Relaxed structures from a DFT study of Re on Mo's site in free-standing monolayer 2H-MoTe2

They can include metastable forms and reference structures, such as a clean host or a free molecule. Learned potentials proposed many of the starting structures, and made any amorphous part.

A slab (Mo35ReTe72, charge +2, net moment 1 μB), relaxed in r2SCAN+rVV10:
108
Lattice="21.2375 0 0 -10.6187 18.3922 0 0 0 20" pbc="T T F"
Te 0.001 2.024 8.221
Te 3.545 2.046 8.192
Te 7.079 2.047 8.2
Te 10.618 2.044 8.2
Te 14.155 2.044 8.201
Te 17.689 2.049 8.196
Te -1.772 5.101 8.198
Te 1.768 5.103 8.205
Te 5.313 5.108 8.202
Te 8.848 5.108 8.199
Te 12.386 5.11 8.201
Te 15.926 5.109 8.198
Te -3.542 8.17 8.205
Te 0.001 8.169 8.202
Te 3.539 8.169 8.201
Te 7.078 8.174 8.2
Te 10.62 8.172 8.201
Te 14.154 8.172 8.2
Te -5.313 11.24 8.206
Te -1.774 11.237 8.2
Te 1.769 11.239 8.202
Te 5.315 11.238 8.201
Te 8.848 11.235 8.202
Te 12.386 11.237 8.198
Te -7.088 14.306 8.201
Te -3.545 14.308 8.2
Te -0.001 14.306 8.202
Te 3.542 14.306 8.204
Te 7.083 14.309 8.198
Te 10.62 14.295 8.196
Te -8.867 17.381 8.22
Te -5.316 17.372 8.206
Te -1.774 17.371 8.201
Te 1.771 17.375 8.201
Te 5.316 17.372 8.196
Te 8.864 17.378 8.222
Re -0.001 -0.001 10
Mo 3.527 0.012 10
Mo 7.076 0.008 9.999
Mo 10.615 0.001 9.998
Mo 14.17 -0.001 9.998
Mo 17.702 0.01 9.999
Mo 1.777 3.051 10
Mo 5.304 3.061 10
Mo 8.85 3.065 9.999
Mo 12.386 3.067 9.999
Mo 15.923 3.068 9.999
Mo 19.465 3.054 9.999
Mo -0.009 6.12 10
Mo 3.541 6.124 10
Mo 7.082 6.133 9.999
Mo 10.614 6.129 9.999
Mo 14.161 6.128 9.999
Mo 17.698 6.119 9.999
Mo -1.767 9.192 9.999
Mo 1.771 9.193 9.999
Mo 5.308 9.193 9.999
Mo 8.849 9.191 9.999
Mo 12.388 9.2 10
Mo 15.919 9.191 10
Mo -3.54 12.267 9.999
Mo -0.006 12.259 9.998
Mo 3.546 12.257 9.998
Mo 7.084 12.27 9.998
Mo 10.619 12.257 9.999
Mo 14.147 12.264 10
Mo -5.321 15.324 10
Mo -1.774 15.327 9.999
Mo 1.771 15.333 9.998
Mo 5.318 15.334 9.998
Mo 8.86 15.324 9.999
Mo 12.377 15.332 10
Te 0.001 2.024 11.778
Te 3.545 2.046 11.808
Te 7.08 2.047 11.799
Te 10.619 2.043 11.798
Te 14.155 2.043 11.796
Te 17.689 2.049 11.802
Te -1.772 5.101 11.801
Te 1.768 5.104 11.795
Te 5.313 5.108 11.797
Te 8.848 5.107 11.799
Te 12.387 5.11 11.797
Te 15.926 5.108 11.8
Te -3.542 8.17 11.793
Te 0.001 8.169 11.796
Te 3.539 8.17 11.797
Te 7.078 8.174 11.799
Te 10.619 8.172 11.797
Te 14.154 8.171 11.799
Te -5.313 11.24 11.793
Te -1.773 11.237 11.797
Te 1.77 11.239 11.794
Te 5.314 11.239 11.796
Te 8.848 11.235 11.796
Te 12.386 11.237 11.802
Te -7.087 14.306 11.799
Te -3.544 14.308 11.798
Te 0 14.306 11.794
Te 3.542 14.306 11.791
Te 7.083 14.309 11.799
Te 10.619 14.295 11.803
Te -8.867 17.381 11.78
Te -5.315 17.372 11.793
Te -1.774 17.371 11.796
Te 1.772 17.375 11.795
Te 5.315 17.372 11.8
Te 8.863 17.378 11.776

A slab (Mo35ReTe72, charge +1), relaxed in r2SCAN+rVV10:
108
Lattice="21.2375 0 0 -10.6187 18.3922 0 0 0 20" pbc="T T F"
Te 0.001 2.025 8.226
Te 3.549 2.048 8.198
Te 7.082 2.047 8.202
Te 10.619 2.046 8.202
Te 14.156 2.047 8.201
Te 17.691 2.049 8.197
Te -1.769 5.103 8.203
Te 1.77 5.103 8.203
Te 5.314 5.11 8.204
Te 8.85 5.11 8.203
Te 12.388 5.11 8.202
Te 15.925 5.11 8.203
Te -3.541 8.171 8.205
Te 0 8.17 8.205
Te 3.542 8.17 8.205
Te 7.081 8.173 8.201
Te 10.619 8.173 8.203
Te 14.157 8.174 8.201
Te -5.313 11.24 8.206
Te -1.771 11.239 8.204
Te 1.771 11.238 8.203
Te 5.314 11.239 8.205
Te 8.85 11.236 8.202
Te 12.388 11.236 8.203
Te -7.083 14.307 8.203
Te -3.543 14.307 8.205
Te 0 14.307 8.204
Te 3.543 14.307 8.203
Te 7.085 14.307 8.203
Te 10.62 14.295 8.198
Te -8.864 17.379 8.224
Te -5.314 17.374 8.205
Te -1.772 17.374 8.205
Te 1.772 17.374 8.204
Te 5.314 17.374 8.203
Te 8.865 17.379 8.223
Mo 3.531 0.011 10.001
Mo 7.073 0.006 10
Mo 10.619 0.005 9.998
Mo 14.166 0.006 9.998
Mo 17.707 0.01 9.999
Mo 1.777 3.054 10.001
Mo 5.312 3.065 10
Mo 8.85 3.067 9.999
Mo 12.389 3.066 9.998
Mo 15.927 3.065 9.999
Mo 19.462 3.055 10
Mo 0.001 6.12 10
Mo 3.539 6.121 10
Mo 7.081 6.132 9.999
Mo 10.619 6.13 9.999
Mo 14.157 6.132 9.999
Mo 17.699 6.122 9.999
Mo -1.771 9.193 9.999
Mo 1.771 9.193 9.998
Mo 5.314 9.193 9.999
Mo 8.849 9.195 9.999
Mo 12.389 9.195 9.999
Mo 15.924 9.193 9.999
Mo -3.542 12.263 9.999
Mo 0 12.261 9.998
Mo 3.543 12.263 9.998
Mo 7.088 12.266 9.998
Mo 10.619 12.258 9.999
Mo 14.15 12.266 10
Mo -5.317 15.33 10
Mo -1.773 15.33 9.998
Mo 1.773 15.33 9.997
Mo 5.318 15.331 9.998
Mo 8.862 15.329 9.999
Mo 12.378 15.328 10
Re -10.619 18.39 10.001
Te 0.001 2.025 11.775
Te 3.549 2.049 11.803
Te 7.083 2.047 11.797
Te 10.62 2.045 11.795
Te 14.156 2.046 11.795
Te 17.689 2.048 11.801
Te -1.77 5.104 11.796
Te 1.77 5.104 11.797
Te 5.314 5.11 11.796
Te 8.851 5.11 11.795
Te 12.388 5.11 11.795
Te 15.924 5.11 11.795
Te -3.541 8.171 11.793
Te 0.001 8.171 11.792
Te 3.542 8.171 11.792
Te 7.081 8.174 11.797
Te 10.619 8.173 11.795
Te 14.157 8.173 11.797
Te -5.313 11.239 11.792
Te -1.771 11.239 11.793
Te 1.771 11.239 11.792
Te 5.313 11.24 11.791
Te 8.85 11.236 11.796
Te 12.388 11.235 11.796
Te -7.083 14.307 11.797
Te -3.542 14.307 11.793
Te 0.001 14.307 11.791
Te 3.543 14.307 11.792
Te 7.084 14.308 11.794
Te 10.619 14.294 11.801
Te -8.864 17.379 11.777
Te -5.313 17.373 11.795
Te -1.771 17.374 11.792
Te 1.773 17.374 11.791
Te 5.314 17.373 11.793
Te 8.864 17.379 11.776

A slab (Mo35ReTe72, net moment 1 μB), relaxed in r2SCAN+rVV10:
108
Lattice="21.2375 0 0 -10.6187 18.3922 0 0 0 20" pbc="T T F"
Te 7.092 2.043 8.214
Te 10.624 2.044 8.208
Te 14.156 2.041 8.2
Te 17.696 2.031 8.204
Te 3.572 2.062 8.182
Te -1.76 5.089 8.199
Te 1.78 5.126 8.185
Te 5.315 5.121 8.214
Te 8.854 5.112 8.203
Te 12.392 5.11 8.208
Te 15.934 5.102 8.214
Te -3.541 8.167 8.209
Te -0.002 8.166 8.217
Te 3.541 8.182 8.201
Te 7.082 8.179 8.208
Te 10.621 8.177 8.208
Te 14.159 8.175 8.203
Te -5.317 11.243 8.209
Te -1.776 11.237 8.203
Te 1.763 11.238 8.207
Te 5.302 11.238 8.206
Te 8.845 11.239 8.2
Te 12.385 11.248 8.214
Te -7.092 14.324 8.199
Te -3.548 14.308 8.217
Te -0.006 14.301 8.207
Te 3.528 14.299 8.201
Te 7.064 14.293 8.21
Te 10.607 14.309 8.203
Te 8.794 17.338 8.162
Te -5.29 17.371 8.185
Te -1.763 17.368 8.201
Te 1.764 17.366 8.206
Te 5.291 17.364 8.21
Te 0.037 1.991 8.286
Te -8.875 17.428 8.285
Mo 14.147 0.004 10.001
Mo 3.632 0.052 10.001
Mo 15.925 3.047 10
Mo 1.861 3.12 10.001
Mo 5.32 3.072 10.001
Mo 8.861 3.073 10.001
Mo 12.396 3.064 10.001
Mo 19.451 3.06 10
Mo -3.522 6.119 10.001
Mo 0.006 6.106 10.001
Mo 3.53 6.149 10.001
Mo 7.092 6.138 10.001
Mo 10.62 6.131 10.001
Mo 14.161 6.135 10.001
Mo -1.777 9.197 10.001
Mo 1.775 9.197 10.001
Mo 5.306 9.198 10.001
Mo 8.851 9.204 10.001
Mo 12.393 9.197 10.001
Mo 15.922 9.193 10.001
Mo -7.082 12.283 10.001
Mo -3.543 12.256 10.001
Mo -0.009 12.257 10.001
Mo 3.532 12.263 10.001
Mo 7.077 12.25 10.001
Mo 10.601 12.268 10.001
Mo -5.328 15.345 10.001
Mo -1.767 15.332 10.001
Mo 1.767 15.321 10.001
Mo 5.291 15.317 10
Mo 8.829 15.341 10
Mo 12.373 15.316 10
Re 10.451 18.293 10
Mo -3.529 18.376 10.001
Mo 0 18.389 10.001
Mo 7.081 18.368 10
Te 0.036 1.991 11.714
Te -8.875 17.428 11.716
Te 7.092 2.043 11.788
Te 10.624 2.044 11.794
Te 14.156 2.041 11.801
Te 17.696 2.031 11.797
Te 3.571 2.062 11.819
Te -1.76 5.089 11.802
Te 1.779 5.126 11.817
Te 5.315 5.121 11.788
Te 8.854 5.112 11.799
Te 12.392 5.11 11.794
Te 15.934 5.102 11.788
Te -3.541 8.167 11.793
Te -0.002 8.166 11.785
Te 3.541 8.182 11.801
Te 7.082 8.179 11.795
Te 10.621 8.177 11.794
Te 14.158 8.175 11.799
Te -5.317 11.243 11.793
Te -1.776 11.237 11.799
Te 1.763 11.238 11.796
Te 5.302 11.238 11.796
Te 8.845 11.239 11.801
Te 12.384 11.249 11.788
Te -7.093 14.324 11.802
Te -3.549 14.308 11.785
Te -0.005 14.301 11.795
Te 3.529 14.299 11.801
Te 7.064 14.293 11.79
Te 10.607 14.309 11.797
Te 8.794 17.338 11.838
Te -5.29 17.371 11.817
Te -1.763 17.369 11.801
Te 1.764 17.366 11.796
Te 5.291 17.364 11.79

A slab (Mo35ReTe72, net moment 1 μB), relaxed in r2SCAN+rVV10:
108
Lattice="21.2375 0 0 -10.6187 18.3922 0 0 0 20" pbc="T T F"
Te 3.541 2.032 8.203
Te 7.081 2.042 8.199
Te 10.613 2.045 8.206
Te 14.145 2.044 8.213
Te 17.666 2.062 8.182
Te -1.78 5.126 8.184
Te 1.759 5.089 8.198
Te 5.303 5.103 8.212
Te 8.844 5.111 8.207
Te 12.383 5.113 8.202
Te 15.922 5.121 8.213
Te -3.542 8.182 8.2
Te 0.001 8.166 8.216
Te 3.54 8.167 8.207
Te 7.078 8.175 8.201
Te 10.615 8.178 8.206
Te 14.155 8.179 8.206
Te -5.304 11.238 8.205
Te -1.764 11.238 8.205
Te 1.774 11.237 8.202
Te 5.316 11.244 8.207
Te 8.852 11.249 8.212
Te 12.391 11.24 8.199
Te -7.066 14.294 8.209
Te -3.53 14.3 8.2
Te 0.004 14.302 8.205
Te 3.547 14.309 8.216
Te 7.091 14.324 8.198
Te 10.629 14.31 8.203
Te -8.795 17.339 8.163
Te -5.293 17.365 8.209
Te -1.765 17.367 8.205
Te 1.762 17.369 8.2
Te 5.289 17.372 8.184
Te -0.037 1.992 8.285
Te 8.874 17.428 8.285
Mo 7.089 0.004 10
Mo 17.604 0.052 10.001
Mo 5.312 3.048 10
Mo 1.786 3.06 10
Mo 8.841 3.065 10
Mo 12.376 3.074 10
Mo 15.917 3.072 10
Mo 19.376 3.12 10
Mo -3.531 6.149 10
Mo -0.007 6.107 10
Mo 3.522 6.119 10
Mo 7.075 6.135 9.999
Mo 10.616 6.132 9.999
Mo 14.145 6.138 10
Mo -5.308 9.199 10
Mo -1.776 9.197 10
Mo 1.776 9.198 10
Mo 5.314 9.194 9.999
Mo 8.844 9.198 9.999
Mo 12.385 9.204 9.999
Mo -3.534 12.263 10
Mo 0.007 12.258 10
Mo 3.541 12.256 10
Mo 7.081 12.283 10
Mo 10.635 12.268 10
Mo 14.16 12.251 10
Mo -8.83 15.341 10
Mo -5.293 15.318 10
Mo -1.768 15.322 10
Mo 1.766 15.333 10
Mo 5.326 15.346 10
Mo 8.862 15.316 10
Re -10.452 18.294 10
Mo -7.082 18.369 10
Mo -0.001 18.39 10
Mo 3.528 18.376 10
Te -0.037 1.992 11.715
Te 8.874 17.428 11.716
Te 3.541 2.032 11.796
Te 7.081 2.042 11.8
Te 10.613 2.045 11.793
Te 14.145 2.044 11.787
Te 17.666 2.062 11.819
Te -1.78 5.127 11.816
Te 1.759 5.09 11.802
Te 5.303 5.103 11.787
Te 8.844 5.111 11.792
Te 12.382 5.113 11.798
Te 15.922 5.121 11.787
Te -3.542 8.182 11.8
Te 0.001 8.166 11.784
Te 3.54 8.168 11.792
Te 7.078 8.175 11.797
Te 10.615 8.178 11.792
Te 14.155 8.179 11.793
Te -5.304 11.238 11.795
Te -1.764 11.238 11.794
Te 1.774 11.237 11.798
Te 5.316 11.243 11.792
Te 8.852 11.249 11.787
Te 12.391 11.24 11.8
Te -7.065 14.294 11.79
Te -3.53 14.3 11.799
Te 0.004 14.301 11.794
Te 3.547 14.309 11.784
Te 7.091 14.324 11.801
Te 10.63 14.31 11.797
Te -8.795 17.339 11.837
Te -5.292 17.365 11.79
Te -1.766 17.366 11.795
Te 1.762 17.369 11.8
Te 5.288 17.371 11.816

A slab (Mo35ReTe72, charge +1), relaxed in HSE06:
108
Lattice="21.0747 0 0 -10.5374 18.2512 0 0 0 20" pbc="T T F"
Te 0 2.012 8.231
Te 3.519 2.032 8.204
Te 7.027 2.03 8.21
Te 10.537 2.029 8.209
Te 14.047 2.03 8.209
Te 17.555 2.033 8.204
Te -1.757 5.065 8.21
Te 1.756 5.065 8.21
Te 5.272 5.07 8.21
Te 8.782 5.07 8.209
Te 12.293 5.07 8.21
Te 15.803 5.07 8.211
Te -3.514 8.108 8.213
Te 0 8.108 8.213
Te 3.514 8.108 8.211
Te 7.027 8.11 8.208
Te 10.538 8.11 8.209
Te 14.049 8.11 8.208
Te 8.782 11.15 8.208
Te 12.293 11.15 8.209
Te -5.272 11.153 8.213
Te -1.758 11.153 8.212
Te 1.757 11.153 8.211
Te 5.272 11.153 8.211
Te -7.029 14.197 8.21
Te -3.516 14.197 8.213
Te 0 14.197 8.212
Te 3.515 14.197 8.212
Te 7.03 14.197 8.208
Te 10.539 14.187 8.204
Te -8.796 17.245 8.228
Te -5.274 17.24 8.213
Te -1.758 17.24 8.212
Te 1.758 17.24 8.212
Te 5.274 17.24 8.21
Te 8.796 17.246 8.226
Mo 3.501 0.009 10.001
Mo 7.018 0.004 10
Mo 10.537 0.004 9.999
Mo 14.057 0.004 9.999
Mo 17.573 0.008 9.999
Mo 1.76 3.031 10
Mo 5.269 3.041 9.999
Mo 8.781 3.043 9.999
Mo 12.293 3.042 9.999
Mo 15.805 3.041 9.999
Mo 19.315 3.031 10.001
Mo 0 6.074 9.999
Mo 3.511 6.075 9.999
Mo 7.026 6.084 9.998
Mo 10.537 6.083 9.998
Mo 14.049 6.084 9.999
Mo 17.563 6.075 10
Mo -1.758 9.122 9.999
Mo 1.758 9.122 9.999
Mo 5.273 9.123 9.998
Mo 8.781 9.124 9.998
Mo 12.294 9.124 9.998
Mo 15.802 9.122 9.999
Mo -3.516 12.168 10
Mo 0 12.167 9.999
Mo 3.516 12.168 9.998
Mo 7.033 12.172 9.997
Mo 10.537 12.166 9.998
Mo 14.042 12.172 9.999
Mo -5.278 15.213 10
Mo -1.759 15.212 10
Mo 1.759 15.212 9.999
Mo 5.278 15.213 9.998
Mo 8.793 15.213 9.998
Mo 12.283 15.213 10
Re -10.538 18.249 10.001
Te 0 2.011 11.77
Te 3.52 2.033 11.796
Te 7.027 2.03 11.789
Te 10.537 2.03 11.789
Te 14.047 2.03 11.789
Te 17.554 2.032 11.795
Te -1.756 5.065 11.789
Te 1.757 5.066 11.789
Te 5.272 5.071 11.787
Te 8.782 5.07 11.788
Te 12.292 5.07 11.788
Te 15.803 5.07 11.788
Te -3.514 8.108 11.786
Te 0 8.108 11.786
Te 3.515 8.109 11.785
Te 7.027 8.11 11.788
Te 10.537 8.11 11.787
Te 14.048 8.11 11.789
Te 8.782 11.15 11.787
Te 12.292 11.15 11.788
Te -5.273 11.153 11.786
Te -1.757 11.153 11.787
Te 1.758 11.153 11.786
Te 5.273 11.153 11.784
Te -7.03 14.196 11.789
Te -3.516 14.197 11.787
Te 0 14.197 11.786
Te 3.516 14.197 11.785
Te 7.03 14.197 11.787
Te 10.537 14.186 11.792
Te -8.795 17.244 11.774
Te -5.273 17.24 11.788
Te -1.758 17.24 11.787
Te 1.758 17.24 11.786
Te 5.273 17.24 11.787
Te 8.794 17.243 11.773

A slab (Mo35ReTe72, net moment 1 μB), relaxed in HSE06:
108
Lattice="21.0747 0 0 -10.5374 18.2512 0 0 0 20" pbc="T T F"
Te 3.549 2.049 8.186
Te 7.041 2.029 8.22
Te 10.544 2.029 8.214
Te 14.048 2.025 8.205
Te 17.561 2.014 8.213
Te -1.746 5.05 8.203
Te 1.769 5.086 8.191
Te 5.278 5.084 8.22
Te 8.789 5.074 8.209
Te 12.299 5.071 8.215
Te 15.813 5.062 8.221
Te -3.513 8.104 8.215
Te -0.001 8.101 8.224
Te 3.515 8.12 8.206
Te 7.029 8.118 8.214
Te 10.541 8.116 8.215
Te 14.051 8.112 8.208
Te -5.275 11.156 8.215
Te -1.762 11.15 8.208
Te 1.749 11.151 8.214
Te 5.261 11.151 8.213
Te 8.778 11.154 8.205
Te 12.29 11.164 8.221
Te -7.037 14.214 8.203
Te -3.522 14.199 8.224
Te -0.006 14.191 8.213
Te 3.499 14.188 8.207
Te 7.007 14.181 8.219
Te 10.525 14.201 8.212
Te -5.25 17.24 8.192
Te -1.749 17.235 8.206
Te 1.75 17.232 8.214
Te 5.247 17.229 8.218
Te 8.715 17.2 8.159
Te 0.038 1.974 8.294
Te -8.809 17.296 8.293
Mo 14.037 0.006 10.001
Mo 3.603 0.058 9.999
Mo 12.304 3.04 10
Mo 15.801 3.022 10
Mo 19.304 3.039 9.999
Mo 1.853 3.093 9.999
Mo 5.282 3.051 10
Mo 8.796 3.051 10
Mo -3.492 6.071 10
Mo 0.005 6.057 9.999
Mo 3.507 6.106 10
Mo 7.041 6.092 10
Mo 10.54 6.086 10
Mo 14.054 6.089 10
Mo -1.762 9.127 10
Mo 1.763 9.125 10
Mo 5.265 9.127 10.001
Mo 8.785 9.136 10.001
Mo 12.3 9.127 10
Mo 15.8 9.122 10
Mo -7.025 12.191 10
Mo -3.514 12.161 10
Mo -0.01 12.162 10
Mo 3.504 12.169 10.001
Mo 7.023 12.154 10.001
Mo 10.517 12.174 10
Mo -5.29 15.227 9.999
Mo -1.753 15.216 10
Mo 1.753 15.201 10.001
Mo 5.246 15.197 10.001
Mo 8.757 15.227 10
Mo 12.284 15.198 9.999
Re 10.352 18.143 9.999
Mo -3.498 18.235 10
Mo -0.002 18.248 10
Mo 7.027 18.221 10
Te 0.037 1.974 11.705
Te -8.809 17.295 11.706
Te 3.549 2.049 11.812
Te 7.041 2.028 11.779
Te 10.544 2.029 11.786
Te 14.048 2.025 11.795
Te 17.562 2.014 11.787
Te -1.745 5.05 11.796
Te 1.769 5.086 11.807
Te 5.277 5.084 11.78
Te 8.789 5.074 11.792
Te 12.299 5.071 11.785
Te 15.814 5.062 11.779
Te -3.513 8.104 11.784
Te -0.001 8.101 11.776
Te 3.515 8.12 11.794
Te 7.029 8.118 11.786
Te 10.542 8.116 11.786
Te 14.051 8.112 11.792
Te -1.762 11.15 11.792
Te -5.275 11.156 11.784
Te 1.749 11.151 11.787
Te 5.261 11.151 11.788
Te 8.778 11.154 11.795
Te 12.291 11.164 11.778
Te -7.037 14.214 11.796
Te -3.522 14.199 11.775
Te -0.007 14.191 11.787
Te 3.499 14.188 11.795
Te 7.008 14.181 11.782
Te 10.525 14.202 11.787
Te -5.25 17.24 11.807
Te -1.749 17.235 11.794
Te 1.75 17.232 11.787
Te 5.248 17.23 11.782
Te 8.715 17.2 11.841

A slab (Mo35ReTe72, charge -1), relaxed in r2SCAN+rVV10:
108
Lattice="21.2375 0 0 -10.6187 18.3922 0 0 0 20" pbc="T T F"
Te 8.756 17.317 8.104
Te 7.1 2.036 8.223
Te 10.629 2.041 8.211
Te 14.161 2.035 8.199
Te 17.707 2.013 8.207
Te 3.594 2.075 8.174
Te -1.751 5.072 8.196
Te 1.785 5.138 8.168
Te 5.313 5.131 8.223
Te 8.856 5.113 8.202
Te 12.397 5.11 8.212
Te 15.943 5.092 8.22
Te -3.54 8.162 8.21
Te -0.003 8.159 8.226
Te 3.539 8.19 8.198
Te 7.082 8.185 8.211
Te 10.623 8.182 8.212
Te 14.16 8.176 8.203
Te -5.321 11.246 8.21
Te -1.78 11.234 8.202
Te 1.757 11.237 8.207
Te 5.295 11.239 8.206
Te 8.843 11.246 8.198
Te 12.381 11.262 8.22
Te -7.103 14.34 8.196
Te -3.555 14.311 8.225
Te -0.009 14.296 8.206
Te 3.519 14.293 8.197
Te 7.054 14.289 8.217
Te 10.596 14.329 8.207
Te -5.277 17.37 8.167
Te -1.756 17.363 8.198
Te 1.762 17.359 8.206
Te 5.283 17.357 8.217
Te 0.075 1.959 8.335
Te -8.884 17.478 8.335
Mo 14.137 0.001 10.001
Mo 3.704 0.082 10
Mo 15.929 3.03 10.001
Mo 5.327 3.076 10
Mo 8.871 3.077 10.001
Mo 12.405 3.06 10.001
Mo 19.455 3.054 10
Mo 1.922 3.166 10
Mo -3.51 6.113 10.001
Mo 0.012 6.09 10.001
Mo 7.1 6.144 10.001
Mo 10.621 6.132 10.001
Mo 14.167 6.136 10.001
Mo 3.513 6.169 10.001
Mo -1.781 9.199 10.001
Mo 1.778 9.201 10.001
Mo 5.301 9.204 10.001
Mo 8.852 9.213 10.001
Mo 12.396 9.202 10.001
Mo 15.921 9.193 10.001
Mo 7.069 12.243 10.001
Mo -7.08 12.296 10
Mo -3.544 12.251 10.001
Mo -0.015 12.253 10.001
Mo 3.524 12.264 10.001
Mo 10.588 12.28 10
Mo -1.762 15.332 10.001
Mo 1.764 15.313 10.001
Mo 5.272 15.306 10.001
Mo 12.372 15.322 10
Mo -5.338 15.359 10
Mo 8.805 15.369 10
Re 10.327 18.224 10
Mo 7.094 18.333 10
Mo -3.52 18.351 10
Mo 0.002 18.381 10.001
Te 0.075 1.959 11.665
Te -8.884 17.478 11.665
Te 7.1 2.036 11.778
Te 10.629 2.041 11.791
Te 14.161 2.035 11.803
Te 17.707 2.013 11.794
Te 3.594 2.075 11.827
Te -1.751 5.071 11.804
Te 1.785 5.138 11.833
Te 5.313 5.131 11.778
Te 8.856 5.113 11.799
Te 12.397 5.109 11.79
Te 15.943 5.092 11.781
Te -3.54 8.162 11.791
Te -0.003 8.159 11.776
Te 3.539 8.19 11.804
Te 7.082 8.185 11.791
Te 10.623 8.182 11.79
Te 14.16 8.176 11.798
Te -5.321 11.246 11.791
Te -1.78 11.234 11.8
Te 1.757 11.237 11.796
Te 5.295 11.239 11.796
Te 8.843 11.246 11.803
Te 12.381 11.262 11.781
Te -7.103 14.341 11.804
Te -3.555 14.311 11.776
Te -0.009 14.296 11.795
Te 3.519 14.294 11.805
Te 7.054 14.289 11.784
Te 10.597 14.329 11.794
Te -5.277 17.37 11.833
Te -1.757 17.363 11.804
Te 1.762 17.359 11.796
Te 5.283 17.357 11.784
Te 8.756 17.317 11.896

A slab (Mo35ReTe72, charge -1, net moment 2 μB), relaxed in r2SCAN+rVV10:
108
Lattice="21.2375 0 0 -10.6187 18.3922 0 0 0 20" pbc="T T F"
Te -1.767 5.192 8.13
Te -8.79 17.336 8.146
Te 5.24 17.328 8.131
Te 3.541 2.031 8.201
Te 7.085 2.042 8.204
Te 10.623 2.041 8.206
Te 14.171 2.029 8.212
Te 1.752 5.099 8.212
Te 5.303 5.101 8.214
Te 8.853 5.108 8.208
Te 12.402 5.102 8.214
Te 15.948 5.107 8.212
Te -3.541 8.193 8.211
Te 0.006 8.193 8.211
Te 3.541 8.172 8.208
Te 7.083 8.174 8.208
Te 10.623 8.173 8.209
Te 14.163 8.173 8.206
Te -5.304 11.243 8.203
Te -1.768 11.248 8.202
Te 1.768 11.242 8.202
Te 5.314 11.242 8.209
Te 12.394 11.237 8.205
Te 8.854 11.251 8.215
Te -7.067 14.296 8.212
Te -3.532 14.302 8.201
Te -0.005 14.301 8.203
Te 3.528 14.293 8.211
Te 7.081 14.327 8.213
Te 10.632 14.31 8.202
Te -5.295 17.366 8.212
Te -1.769 17.365 8.202
Te 1.754 17.364 8.212
Te -0.038 1.992 8.299
Te 17.739 2.021 8.263
Te 8.874 17.429 8.299
Mo 7.092 0 9.999
Mo 10.605 -0.002 10
Mo 5.314 3.046 9.999
Mo 1.796 3.056 9.998
Mo 8.853 3.064 10
Mo 12.393 3.051 10.001
Mo 15.92 3.071 10
Mo -1.767 3.279 9.999
Mo -3.509 6.148 10
Mo -0.028 6.148 9.999
Mo 3.527 6.129 9.999
Mo 7.081 6.129 10
Mo 10.624 6.128 10.001
Mo 14.174 6.136 10.001
Mo -5.314 9.21 10.001
Mo -1.768 9.218 10
Mo 1.778 9.209 10
Mo 5.314 9.195 10
Mo 8.853 9.197 10.001
Mo 12.394 9.195 10.001
Mo 3.534 12.25 10.001
Mo -7.073 12.252 10
Mo -3.535 12.266 10
Mo -0.002 12.263 10.001
Mo 7.077 12.275 10.001
Mo 10.638 12.268 10.001
Mo -8.825 15.35 9.999
Mo -5.292 15.317 10
Mo -1.771 15.323 10
Mo 1.754 15.316 10.001
Mo 5.281 15.344 10.001
Mo 8.872 15.311 10
Re -10.416 18.274 9.999
Mo 6.897 18.284 10
Mo -7.088 18.362 9.999
Mo 3.541 18.359 10.001
Te -0.037 1.992 11.698
Te 17.74 2.021 11.737
Te 8.875 17.43 11.7
Te 3.541 2.031 11.796
Te 7.084 2.042 11.795
Te 10.622 2.041 11.795
Te 14.172 2.029 11.79
Te 1.752 5.098 11.787
Te 5.302 5.101 11.785
Te 8.852 5.107 11.793
Te 12.402 5.102 11.788
Te 15.948 5.106 11.789
Te -3.541 8.192 11.789
Te 0.006 8.192 11.789
Te 3.541 8.171 11.792
Te 7.082 8.173 11.793
Te 10.623 8.173 11.793
Te 14.163 8.173 11.796
Te -5.304 11.244 11.798
Te -1.768 11.248 11.799
Te 1.768 11.242 11.799
Te 5.314 11.242 11.793
Te 12.394 11.237 11.796
Te 8.854 11.251 11.787
Te -7.067 14.296 11.787
Te -3.532 14.302 11.799
Te -0.006 14.302 11.798
Te 3.528 14.293 11.79
Te 7.081 14.328 11.788
Te 10.632 14.311 11.798
Te -5.295 17.366 11.786
Te -1.77 17.365 11.798
Te 1.754 17.365 11.79
Te -1.766 5.192 11.869
Te -8.79 17.337 11.852
Te 5.24 17.328 11.87
